Relaxed crystal structures

SrLaMo (I4/mmm), relaxed in r2SCAN:
{"group": "I4/mmm", "cell": {"a": 3.412, "c": 32.701}, "sites": [["Sr", "4e", 0, 0, 0.0565], ["La", "4e", 0, 0, 0.3345], ["Mo", "4e", 0, 0, 0.231]]}

SrLaMo (P4/nmm), relaxed in r2SCAN:
{"group": "P4/nmm", "origin": 1, "cell": {"a": 4.432, "c": 56.53}, "sites": [["Mo", "2a", 0, 0, 0], ["Mo", "2c", 0, 0.5, 0.0281], ["Mo", "2c", 0, 0.5, 0.9718], ["Mo", "4f", 0, 0, 0.0546], ["La", "2c", 0, 0.5, 0.0898], ["La", "2c", 0, 0.5, 0.8948], ["La", "2c", 0, 0.5, 0.1483], ["La", "2c", 0, 0.5, 0.8134], ["La", "2c", 0, 0.5, 0.2247], ["Sr", "2c", 0, 0.5, 0.7322], ["Sr", "2c", 0, 0.5, 0.3189], ["Sr", "2c", 0, 0.5, 0.6293], ["Sr", "2c", 0, 0.5, 0.4225], ["Sr", "2c", 0, 0.5, 0.5258]]}

SrLaMo (I4/mmm), relaxed in r2SCAN:
{"group": "I4/mmm", "cell": {"a": 4.449, "c": 155.054}, "sites": [["Mo", "2a", 0, 0, 0], ["Mo", "2b", 0, 0, 0.5], ["Mo", "8g", 0, 0.5, 0.0101], ["Mo", "4e", 0, 0, 0.0204], ["Mo", "4e", 0, 0, 0.4796], ["Mo", "8g", 0, 0.5, 0.0299], ["La", "4e", 0, 0, 0.0428], ["La", "4e", 0, 0, 0.4516], ["La", "4e", 0, 0, 0.0644], ["La", "4e", 0, 0, 0.4218], ["La", "4e", 0, 0, 0.0876], ["La", "4e", 0, 0, 0.3998], ["La", "4e", 0, 0, 0.1132], ["Sr", "4e", 0, 0, 0.3711], ["Sr", "4e", 0, 0, 0.1473], ["Sr", "4e", 0, 0, 0.334], ["Sr", "4e", 0, 0, 0.1847], ["Sr", "4e", 0, 0, 0.2966], ["Sr", "4e", 0, 0, 0.2221], ["Sr", "4e", 0, 0, 0.2593]]}
